Relaxed structures: HfC on InGaP2(001)

The contact is strained to fit the semiconductor's face, in one or more orientations, and the learned potential PET-MAD chose the terminations. DFT then relaxed each cell, with the semiconductor's middle held.

A periodic cell with two interfaces (C25Ga15Hf30In12P31), relaxed in r2SCAN:
113
Lattice="4.002 4.002 0 -8.0041 4.002 0 -2.4931 -0.8821 42.5069" pbc="T T T"
Ga 0 0 0
Ga -4.002 4.002 0
Ga 0 4.002 0
P -6.003 4.002 1.308
P -2.001 4.002 1.308
P 2.001 4.002 1.308
In -2.001 2.001 2.857
In -6.003 6.003 2.857
In -2.001 6.003 2.857
P -4.002 2.001 4.406
P 0 2.001 4.406
P -4.002 6.003 4.406
Ga -8.004 4.002 5.714
Ga -4.002 4.002 5.714
Ga 0 4.002 5.714
P -6.005 4.024 7.025
P -1.999 4.011 7.023
P 1.996 3.979 7.008
In -1.99 1.978 8.534
In -6.038 6.013 8.614
In -2.004 6.025 8.568
P -3.974 1.999 10.085
P -4.005 6.06 10.117
P -0.057 1.978 10.16
Ga -3.966 4.022 11.318
Ga -0.054 4.017 11.393
Ga -8.032 4.009 11.533
P 1.864 3.668 12.736
P -5.847 3.99 12.719
P -2.062 4.324 12.739
Hf -0.262 4.017 14.644
Hf -2.654 6.452 14.641
Hf -1.109 0.873 14.734
Hf -3.493 3.314 14.663
Hf -5.95 5.713 14.663
C -4.861 1.91 15.733
C -4.062 5.096 15.747
C -1.652 2.755 15.822
C -7.231 4.324 15.816
C 1.584 3.585 15.901
Hf -2.963 1.404 17.273
Hf 0.234 2.217 17.268
Hf -5.377 3.821 17.261
Hf -2.16 4.606 17.263
Hf -4.571 7.025 17.27
C -1.105 0.875 18.535
C -6.71 2.466 18.501
C -3.514 3.274 18.508
C -0.314 4.081 18.517
C -5.904 5.667 18.511
Hf -4.84 1.944 19.873
Hf -1.641 2.741 19.875
Hf 1.561 3.54 19.882
Hf -7.247 4.342 19.874
Hf -4.04 5.142 19.874
C -2.979 1.405 21.193
C 0.226 2.207 21.189
C -5.378 3.803 21.182
C -2.178 4.605 21.188
C -4.579 7.004 21.185
Hf -1.115 0.87 22.494
Hf -6.713 2.468 22.491
Hf -3.511 3.27 22.495
Hf -0.313 4.075 22.495
Hf -5.917 5.667 22.488
C -7.253 4.333 23.844
C -4.844 1.931 23.868
C -1.65 2.738 23.869
C 1.553 3.543 23.86
C -4.037 5.135 23.857
Hf -2.98 1.401 25.131
Hf 0.21 2.208 25.093
Hf -5.374 3.785 25.097
Hf -2.177 4.596 25.121
Hf -4.595 6.992 25.083
C -1.135 0.901 26.543
C -6.694 2.446 26.544
C -5.95 5.664 26.486
C -3.499 3.281 26.608
C -0.274 4.078 26.63
Hf -7.258 4.326 27.569
Hf 1.548 3.516 27.729
Hf -4.046 5.121 27.687
Hf -4.853 1.905 27.792
Hf -1.65 2.696 27.788
P -2.967 1.36 29.63
P 0.403 1.851 29.572
P -5.711 4.591 29.626
P -2.381 4.865 29.664
Ga -6.342 2.838 31.032
Ga 1.393 3.426 31.016
Ga -2.458 3.091 31.178
P -8.492 3.136 32.168
P -4.458 3.058 32.483
P -0.48 3.185 32.489
In -4.535 5.182 33.849
In -0.442 1.066 33.869
In -4.493 1.124 34.083
P -2.423 1.106 35.494
P -6.487 5.12 35.47
P -2.561 5.137 35.49
Ga -6.495 3.12 36.793
Ga -2.493 3.12 36.793
Ga 1.509 3.12 36.793
P -8.496 3.12 38.101
P -4.494 3.12 38.101
P -0.492 3.12 38.101
In -4.494 1.119 39.65
In -0.492 1.119 39.65
In -4.494 5.121 39.65
P -2.493 1.119 41.199
P -6.495 5.121 41.199
P -2.493 5.121 41.199

A periodic cell with two interfaces (C45Ga25Hf55In20P50), relaxed in r2SCAN:
195
Lattice="4.002 4.002 0 -12.0061 8.0041 0 5.132 -0.105 42.6921" pbc="T T T"
Ga 0 0 0
Ga -4.002 4.002 0
Ga 0 4.002 0
Ga -8.004 8.004 0
Ga -4.002 8.004 0
P -2.001 4.002 1.308
P 2.001 4.002 1.308
P -10.005 8.004 1.308
P -6.003 8.004 1.308
P -2.001 8.004 1.308
In -2.001 2.001 2.857
In 2.001 2.001 2.857
In -6.003 6.003 2.857
In -2.001 6.003 2.857
In -6.003 10.005 2.857
P 0 2.001 4.406
P -8.004 6.003 4.406
P -4.002 6.003 4.406
P 0 6.003 4.406
P -8.004 10.005 4.406
Ga -4.002 4.002 5.714
Ga 0 4.002 5.714
Ga 4.002 4.002 5.714
Ga -8.004 8.004 5.714
Ga -4.002 8.004 5.714
P -2.008 4.015 7.013
P 2 4.016 6.986
P -10.002 7.997 7.008
P -6.001 7.959 7.041
P -2.007 8.031 7.054
In 1.998 2.02 8.516
In 1.986 6.005 8.541
In -5.972 9.982 8.544
In -2.042 6.01 8.583
In -6.015 5.999 8.698
P -8.006 10.077 10.039
P 0.003 2.022 10.061
P -0.003 5.916 10.086
P -3.966 5.969 10.238
P -4.08 10.029 10.222
Ga 3.984 4.049 11.335
Ga -8.195 8.12 11.327
Ga -3.855 3.882 11.36
Ga 0.05 3.959 11.433
Hf -4.046 8.005 11.871
P -1.941 3.635 12.75
P 2.091 3.962 12.719
P 1.895 0.355 12.756
P -6.38 7.997 12.773
P -1.704 8.035 12.811
Hf 1.52 2.394 14.708
Hf 4.645 3.288 14.728
Hf -3.821 3.746 14.688
Hf 2.359 5.56 14.733
Hf -6.087 5.961 14.675
Hf -8.247 8.106 14.672
Hf -0.712 4.605 14.771
Hf -2.937 6.885 14.773
Hf -5.162 9.023 14.785
C 3.277 1.927 15.835
C 1.101 4.197 15.925
C 4.168 5.042 15.859
C -4.281 5.503 15.871
C -1.147 6.411 15.908
C -5.623 10.854 15.914
C -2.02 3.341 15.973
C -6.479 7.74 15.97
C -3.358 8.623 15.954
Hf 1.962 0.623 17.359
Hf -0.26 2.861 17.379
Hf 2.853 3.739 17.364
Hf -2.488 5.077 17.381
Hf 0.634 5.976 17.372
Hf -4.715 7.288 17.39
Hf -1.592 8.194 17.375
Hf -6.936 9.505 17.372
Hf -3.818 10.406 17.368
C 1.529 2.415 18.649
C 4.64 3.305 18.653
C -0.693 4.643 18.67
C 2.423 5.525 18.657
C -6.035 5.968 18.671
C -2.919 6.866 18.674
C 0.198 7.755 18.667
C -8.265 8.199 18.654
C -5.149 9.082 18.669
Hf 3.312 1.976 20.033
Hf -2.025 3.311 20.043
Hf 1.086 4.201 20.035
Hf 4.201 5.087 20.032
Hf -4.249 5.534 20.046
Hf -1.137 6.425 20.04
Hf -6.477 7.751 20.045
Hf -3.362 8.645 20.041
Hf -5.585 10.866 20.031
C 1.983 0.65 21.372
C -0.239 2.874 21.375
C 2.872 3.76 21.37
C -2.464 5.096 21.383
C 0.649 5.988 21.378
C -4.69 7.32 21.384
C -1.575 8.21 21.384
C -6.911 9.541 21.377
C -3.798 10.434 21.38
Hf 1.547 2.437 22.703
Hf 4.661 3.325 22.708
Hf -0.678 4.661 22.714
Hf 2.436 5.551 22.71
Hf -6.01 5.995 22.722
Hf -2.9 6.887 22.722
Hf 0.211 7.775 22.718
Hf -8.236 8.216 22.712
Hf -5.12 9.107 22.716
C 3.328 1.993 24.087
C -2.013 3.328 24.092
C 1.1 4.219 24.086
C 4.212 5.102 24.077
C -4.223 5.56 24.099
C -1.119 6.445 24.099
C -6.45 7.78 24.102
C -3.338 8.675 24.096
C -5.564 10.887 24.093
Hf 2.004 0.669 25.37
Hf -0.226 2.897 25.371
Hf 2.885 3.78 25.357
Hf -2.437 5.124 25.388
Hf 0.666 6.012 25.385
Hf -4.655 7.351 25.388
Hf -1.545 8.235 25.392
Hf -6.881 9.564 25.385
Hf -3.768 10.463 25.387
C 1.51 2.416 26.766
C 4.669 3.331 26.829
C 2.418 5.555 26.816
C -2.861 6.895 26.836
C -1.996 10.038 26.829
C -0.646 4.673 26.878
C 0.256 7.794 26.851
C -8.202 8.254 26.867
C -5.101 9.153 26.862
Hf 3.324 2.033 27.991
Hf 1.154 4.196 28.018
Hf 4.203 5.127 27.959
Hf -4.205 5.589 28.014
Hf -3.293 8.704 28.015
Hf -1.086 6.442 28.082
Hf 1.975 7.362 28.053
Hf -6.441 7.787 28.089
Hf -5.53 10.882 28.051
P -2.439 5.362 29.95
P -3.69 10.397 29.915
P 1.431 2.018 29.971
P 4.958 1.963 29.987
P 1.063 5.85 29.992
Ga -4.143 7.251 30.28
Ga -1.661 8.47 30.259
Ga 5.097 4.007 31.236
Ga 1.208 3.892 31.347
Ga -7.079 8.075 31.418
Ga 1.34 7.667 31.484
P -4.979 7.832 32.447
P -0.804 7.942 32.435
P 3.171 3.966 32.622
P -0.709 3.833 32.714
P 6.981 3.975 32.681
In -4.841 9.863 34.04
In -0.919 5.95 34.055
In -0.878 9.892 34.061
In 3.133 1.965 34.178
In 3.162 5.877 34.255
P -2.891 5.908 35.649
P -2.868 9.886 35.644
P 5.176 1.885 35.658
P 1.081 5.915 35.666
P 5.164 5.904 35.743
Ga 1.13 3.897 36.978
Ga 5.132 3.897 36.978
Ga -6.874 7.899 36.978
Ga -2.872 7.899 36.978
Ga 1.13 7.899 36.978
P -0.871 3.897 38.286
P 3.131 3.897 38.286
P 7.133 3.897 38.286
P -4.873 7.899 38.286
P -0.871 7.899 38.286
In 3.131 1.896 39.835
In -0.871 5.898 39.835
In 3.131 5.898 39.835
In -4.873 9.9 39.835
In -0.871 9.9 39.835
P 5.132 1.896 41.384
P -2.872 5.898 41.384
P 1.13 5.898 41.384
P 5.132 5.898 41.384
P -2.872 9.9 41.384
